Relaxed surfaces of CaMnPt6Al2 (I4/mmm)

Miller indices refer to the conventional cell with roughly a = 4.1 Å, c = 19.8 Å. A slab's termination, or an adsorbate's site, needn't be the most stable one. Unless it was free, the lattice is the bulk crystal's, which may come from another functional.

A (001) slab (8 Al, 4 Ca, 4 Mn and 24 Pt atoms, net moment 0.7 μB), relaxed in r2SCAN:
40
Lattice="4.0769 0 0 0 8.1537 0 0 0 34.9745" pbc="T T F"
Ca 0 7.698 7.674
Mn 2.038 2.163 7.901
Pt 0 2.038 9.433
Pt 2.038 4.082 9.512
Pt 2.038 8.12 9.545
Pt 0 5.841 9.645
Al 2.038 2.089 10.996
Al 2.038 6.137 11.079
Pt 0 2.083 12.444
Pt 2.038 0.054 12.481
Pt 2.038 4.1 12.516
Pt 0 6.16 12.545
Al 0 0.061 13.953
Al 0 4.111 13.966
Pt 2.038 0.052 15.455
Pt 0 2.082 15.452
Pt 2.038 4.123 15.47
Pt 0 6.168 15.469
Mn 0 0.052 17.499
Ca 2.038 2.089 17.485
Mn 0 4.129 17.476
Ca 2.038 6.166 17.49
Pt 2.038 0.046 19.504
Pt 0 2.092 19.506
Pt 2.038 4.129 19.52
Pt 0 6.159 19.522
Al 0 0.034 21.009
Al 0 4.138 21.022
Pt 0 2.083 22.429
Pt 2.038 0.023 22.459
Pt 2.038 4.131 22.493
Pt 0 6.16 22.53
Al 2.038 2.06 23.895
Al 2.038 6.166 23.978
Pt 0 1.764 25.33
Pt 2.038 4.043 25.43
Pt 2.038 0.005 25.463
Pt 0 6.115 25.541
Mn 2.038 6.24 27.074
Ca 0 3.621 27.301

A (001) slab (4 Al, 2 Ca, 2 Mn and 12 Pt atoms, net moment 0.3 μB), relaxed in r2SCAN with the first 10 atoms held:
20
Lattice="4.0769 0 0 0 4.0769 0 0 0 33.4736" pbc="T T F"
Pt 2.038 0 11.937
Pt 0 2.038 11.937
Mn 0 0 13.962
Ca 2.038 2.038 13.962
Pt 2.038 0 15.986
Pt 0 2.038 15.986
Al 0 0 17.487
Pt 2.038 0 18.95
Pt 0 2.038 18.95
Al 2.038 2.038 20.413
Al 2.038 2.038 7.648
Pt 2.038 0 8.955
Pt 0 2.038 8.955
Al 0 0 10.439
Pt 2.038 0 21.903
Pt 0 2.038 21.903
Ca 0 0 23.908
Mn 2.038 2.038 24.208
Pt 2.038 0 25.907
Pt 0 2.038 25.907

A (116) slab (20 Al, 10 Ca, 10 Mn and 60 Pt atoms), relaxed in r2SCAN:
100
Lattice="5.7656 0 0 0 26.4075 0 0 0 24.2075" pbc="T T F"
Ca 2.883 1.842 7.007
Ca 2.883 15.046 7.007
Pt 1.352 12.568 7.543
Pt 4.413 12.568 7.543
Pt 1.352 25.772 7.543
Pt 4.413 25.772 7.543
Al 2.883 10.461 7.707
Al 2.883 23.665 7.707
Pt 1.401 8.418 7.816
Pt 4.365 8.418 7.816
Pt 1.401 21.622 7.816
Pt 4.365 21.622 7.816
Mn 0 2.002 7.879
Al 2.883 6.396 7.894
Mn 0 15.206 7.879
Al 2.883 19.6 7.894
Pt 1.452 4.223 8.046
Pt 4.314 4.223 8.046
Pt 1.452 17.427 8.046
Pt 4.314 17.427 8.046
Mn 2.883 13.187 9.605
Mn 2.883 26.39 9.605
Pt 1.421 10.638 9.751
Pt 4.344 10.638 9.751
Pt 1.421 23.842 9.751
Pt 4.344 23.842 9.751
Pt 1.433 6.497 9.933
Pt 4.333 6.497 9.933
Al 0 8.552 9.87
Ca 0 13.138 9.937
Pt 1.433 19.701 9.933
Pt 4.333 19.701 9.933
Al 0 21.756 9.87
Ca 0 26.342 9.937
Pt 1.515 2.359 10.103
Pt 4.251 2.359 10.103
Al 0 4.429 10.07
Pt 1.515 15.562 10.103
Pt 4.251 15.562 10.103
Al 0 17.633 10.07
Pt 1.451 8.823 11.915
Pt 4.315 8.823 11.915
Pt 1.451 22.026 11.915
Pt 4.315 22.026 11.915
Al 2.883 6.747 11.958
Al 2.883 19.951 11.958
Pt 1.434 4.714 12.104
Pt 4.332 4.714 12.104
Mn 0 11.316 12.104
Ca 2.883 11.316 12.104
Pt 1.434 17.917 12.104
Pt 4.332 17.917 12.104
Mn 0 24.519 12.104
Ca 2.883 24.519 12.104
Al 2.883 2.68 12.249
Al 2.883 15.884 12.249
Pt 1.451 0.605 12.292
Pt 4.315 0.605 12.292
Pt 1.451 13.808 12.292
Pt 4.315 13.808 12.292
Al 0 4.998 14.138
Pt 1.515 7.069 14.104
Pt 4.251 7.069 14.104
Al 0 18.202 14.138
Pt 1.515 20.273 14.104
Pt 4.251 20.273 14.104
Al 0 0.875 14.338
Pt 1.433 2.93 14.274
Pt 4.333 2.93 14.274
Ca 0 9.493 14.27
Al 0 14.079 14.338
Pt 1.433 16.134 14.274
Pt 4.333 16.134 14.274
Ca 0 22.697 14.27
Pt 1.421 11.993 14.456
Pt 4.344 11.993 14.456
Pt 1.421 25.196 14.456
Pt 4.344 25.196 14.456
Mn 2.883 9.445 14.602
Mn 2.883 22.648 14.602
Pt 1.452 5.204 16.161
Pt 4.314 5.204 16.161
Pt 1.452 18.408 16.161
Pt 4.314 18.408 16.161
Al 2.883 3.031 16.314
Mn 0 7.425 16.329
Al 2.883 16.235 16.314
Mn 0 20.629 16.329
Pt 1.401 1.009 16.392
Pt 4.365 1.009 16.392
Pt 1.401 14.213 16.392
Pt 4.365 14.213 16.392
Al 2.883 12.17 16.5
Al 2.883 25.374 16.5
Pt 1.352 10.063 16.665
Pt 4.413 10.063 16.665
Pt 1.352 23.267 16.665
Pt 4.413 23.267 16.665
Ca 2.883 7.585 17.201
Ca 2.883 20.789 17.201

A (114) slab (20 Al, 10 Ca, 10 Mn and 60 Pt atoms), relaxed in r2SCAN with the first 38 atoms held:
100
Lattice="5.7656 0 0 0 23.0466 0 0 0 27.003" pbc="T T F"
Pt 1.441 9.368 11.489
Pt 4.324 9.368 11.489
Pt 1.441 20.891 11.489
Pt 4.324 20.891 11.489
Al 0 7.38 12.005
Al 2.883 18.903 12.005
Pt 1.441 5.359 12.502
Pt 4.324 5.359 12.502
Pt 1.441 16.882 12.502
Pt 4.324 16.882 12.502
Ca 0 2.885 12.737
Mn 2.883 2.885 12.737
Mn 0 14.408 12.737
Ca 2.883 14.408 12.737
Pt 1.441 0.41 12.972
Pt 4.324 0.41 12.972
Pt 1.441 11.934 12.972
Pt 4.324 11.934 12.972
Al 2.883 9.913 13.469
Al 0 21.436 13.469
Pt 1.441 7.925 13.985
Pt 4.324 7.925 13.985
Pt 1.441 19.449 13.985
Pt 4.324 19.449 13.985
Al 2.883 5.937 14.501
Al 0 17.461 14.501
Pt 1.441 3.917 14.998
Pt 4.324 3.917 14.998
Pt 1.441 15.44 14.998
Pt 4.324 15.44 14.998
Mn 0 1.442 15.233
Ca 2.883 1.442 15.233
Ca 0 12.966 15.233
Mn 2.883 12.966 15.233
Pt 1.441 10.491 15.468
Pt 4.324 10.491 15.468
Pt 1.441 22.015 15.468
Pt 4.324 22.015 15.468
Ca 0 5.564 7.048
Ca 2.883 17.088 7.048
Pt 1.349 8.118 7.731
Pt 4.416 8.118 7.731
Pt 1.533 19.642 7.731
Pt 4.232 19.642 7.731
Mn 2.883 6.034 7.875
Mn 0 17.558 7.875
Pt 1.53 3.29 8.045
Pt 4.235 3.29 8.045
Pt 1.352 14.814 8.045
Pt 4.413 14.814 8.045
Al 0 1.252 8.522
Al 2.883 12.775 8.522
Pt 1.399 10.788 8.919
Pt 4.367 10.788 8.919
Pt 1.484 22.312 8.919
Pt 4.282 22.312 8.919
Al 2.883 8.858 9.524
Al 0 20.381 9.524
Mn 0 4.33 9.97
Pt 1.398 6.719 10.028
Pt 4.368 6.719 10.028
Mn 2.883 15.854 9.97
Pt 1.485 18.243 10.028
Pt 4.28 18.243 10.028
Ca 2.883 4.298 10.282
Ca 0 15.822 10.282
Pt 1.447 1.799 10.52
Pt 4.319 1.799 10.52
Pt 1.436 13.322 10.52
Pt 4.329 13.322 10.52
Al 0 11.324 10.919
Al 2.883 22.847 10.919
Al 0 8.48 15.907
Al 2.883 20.003 15.907
Pt 1.406 6.462 16.438
Pt 4.359 6.462 16.438
Pt 1.477 17.985 16.438
Pt 4.289 17.985 16.438
Al 0 4.251 17.048
Al 2.883 15.775 17.048
Al 2.883 4.094 17.184
Al 0 15.617 17.184
Pt 1.408 2.087 17.529
Pt 4.357 2.087 17.529
Pt 1.475 13.61 17.529
Pt 4.291 13.61 17.529
Mn 0 11.327 17.655
Mn 2.883 22.851 17.655
Pt 1.416 9.076 17.861
Pt 4.349 9.076 17.861
Pt 1.466 20.599 17.861
Pt 4.299 20.599 17.861
Al 2.883 7.122 18.388
Al 0 18.645 18.388
Ca 2.883 11.371 18.765
Ca 0 22.894 18.765
Pt 1.429 5.149 18.867
Pt 4.337 5.149 18.867
Pt 1.454 16.672 18.867
Pt 4.311 16.672 18.867

A (101) slab (12 Al, 6 Ca, 6 Mn and 36 Pt atoms), relaxed in r2SCAN:
60
Lattice="4.0769 0 0 0 20.3667 0 0 0 27.0031" pbc="T T F"
Mn 2.038 1.279 6.973
Pt 0 2.206 8.108
Al 2.038 3.68 8.266
Al 0 13.565 8.268
Pt 2.038 15.026 8.288
Pt 0 4.928 8.76
Ca 0 19.568 8.756
Ca 2.038 9.49 8.948
Pt 2.038 17.506 9.126
Pt 0 7.469 9.395
Pt 2.038 12.594 9.358
Pt 2.038 1.205 9.707
Pt 0 11.159 10.15
Pt 2.038 4.233 10.686
Pt 0 14.12 10.668
Al 2.038 15.596 10.76
Pt 0 17.179 10.884
Al 0 5.616 11.139
Mn 2.038 19.275 11.111
Pt 2.038 7.166 11.249
Mn 0 8.967 11.546
Pt 0 0.738 11.553
Pt 2.038 10.75 11.978
Al 2.038 2.211 12.083
Al 0 12.241 12.402
Pt 2.038 13.757 12.509
Pt 0 3.625 12.581
Pt 2.038 16.834 12.912
Ca 0 18.771 13.243
Pt 0 6.616 13.377
Pt 2.038 0.302 13.63
Ca 2.038 8.514 13.764
Pt 0 10.452 14.094
Pt 2.038 3.292 14.425
Pt 0 13.526 14.494
Al 2.038 15.044 14.6
Al 0 4.706 14.923
Pt 0 16.534 15.027
Pt 2.038 6.18 15.454
Mn 2.038 18.317 15.461
Pt 0 20.118 15.759
Al 2.038 1.301 15.868
Mn 0 8.009 15.895
Pt 2.038 10.107 16.122
Al 0 11.689 16.249
Pt 0 2.684 16.321
Pt 2.038 13.165 16.334
Pt 2.038 16.122 16.854
Pt 0 5.712 17.299
Pt 0 14.686 17.645
Pt 2.038 19.814 17.612
Pt 0 9.777 17.88
Ca 0 17.791 18.056
Pt 2.038 1.989 18.247
Ca 2.038 7.716 18.25
Al 0 3.237 18.74
Pt 0 12.256 18.723
Al 2.038 13.716 18.736
Pt 2.038 4.711 18.898
Mn 0 5.638 20.033
